Relaxed structures from a DFT study of Re on Pt's site in Pt (Fm-3m)

They can include metastable forms and reference structures, such as a clean host or a free molecule. Learned potentials proposed many of the starting structures, and made any amorphous part.

A periodic cell (Pt107Re, net moment 18.7 μB), relaxed in r2SCAN:
108
Lattice="0 0 11.821 11.821 0 0 0 11.821 0" pbc="T T T"
Pt 0.027 0 0
Pt 3.913 0 0
Re 7.881 0 0
Pt 5.946 1.935 0
Pt 9.815 1.935 0
Pt 1.97 1.979 0
Pt 3.95 3.93 0
Pt 11.811 3.93 0
Pt 7.881 3.968 0
Pt 1.97 5.91 0
Pt 5.902 5.91 0
Pt 9.86 5.91 0
Pt 3.95 7.891 0
Pt 7.881 7.853 0
Pt 11.811 7.891 0
Pt 1.97 9.842 0
Pt 5.946 9.886 0
Pt 9.815 9.886 0
Pt 5.946 0 1.935
Pt 9.815 0 1.935
Pt 7.881 1.935 1.935
Pt 7.881 9.886 1.935
Pt 1.97 0 1.979
Pt 3.949 1.964 1.964
Pt 11.813 1.964 1.964
Pt 1.97 3.94 1.967
Pt 5.917 3.932 1.964
Pt 9.844 3.932 1.964
Pt -0.001 5.91 1.967
Pt 3.941 5.91 1.967
Pt 7.881 5.91 1.979
Pt 1.97 7.881 1.967
Pt 5.917 7.889 1.964
Pt 9.844 7.889 1.964
Pt 3.949 9.857 1.964
Pt 11.813 9.857 1.964
Pt 3.95 0 3.93
Pt 11.811 0 3.93
Pt 1.97 1.967 3.94
Pt 5.917 1.964 3.932
Pt 9.844 1.964 3.932
Pt 3.945 3.936 3.936
Pt 7.881 3.93 3.93
Pt 11.817 3.936 3.936
Pt 1.97 5.91 3.938
Pt 5.913 5.91 3.94
Pt 9.848 5.91 3.94
Pt 3.945 7.885 3.936
Pt 7.881 7.891 3.93
Pt 11.817 7.885 3.936
Pt 1.97 9.854 3.94
Pt 5.917 9.857 3.932
Pt 9.844 9.857 3.932
Pt 7.881 0 3.968
Pt 1.97 0 5.91
Pt 5.902 0 5.91
Pt 9.86 0 5.91
Pt -0.001 1.967 5.91
Pt 3.941 1.967 5.91
Pt 7.881 1.979 5.91
Pt 1.97 3.938 5.91
Pt 5.913 3.94 5.91
Pt 9.848 3.94 5.91
Pt 3.943 5.91 5.91
Pt 7.881 5.91 5.91
Pt 11.819 5.91 5.91
Pt 1.97 7.883 5.91
Pt 5.913 7.881 5.91
Pt 9.848 7.881 5.91
Pt 7.881 9.842 5.91
Pt -0.001 9.854 5.91
Pt 3.941 9.854 5.91
Pt 3.95 0 7.891
Pt 7.881 0 7.853
Pt 11.811 0 7.891
Pt 1.97 1.967 7.881
Pt 5.917 1.964 7.889
Pt 9.844 1.964 7.889
Pt 3.945 3.936 7.885
Pt 7.881 3.93 7.891
Pt 11.817 3.936 7.885
Pt 1.97 5.91 7.883
Pt 5.913 5.91 7.881
Pt 9.848 5.91 7.881
Pt 3.945 7.885 7.885
Pt 7.881 7.891 7.891
Pt 11.817 7.885 7.885
Pt 1.97 9.854 7.881
Pt 5.917 9.857 7.889
Pt 9.844 9.857 7.889
Pt 1.97 0 9.842
Pt 7.881 5.91 9.842
Pt 5.946 0 9.886
Pt 9.815 0 9.886
Pt 7.881 1.935 9.886
Pt 3.949 1.964 9.857
Pt 11.813 1.964 9.857
Pt 1.97 3.94 9.854
Pt 5.917 3.932 9.857
Pt 9.844 3.932 9.857
Pt -0.001 5.91 9.854
Pt 3.941 5.91 9.854
Pt 1.97 7.881 9.854
Pt 5.917 7.889 9.857
Pt 9.844 7.889 9.857
Pt 3.949 9.857 9.857
Pt 7.881 9.886 9.886
Pt 11.813 9.857 9.857
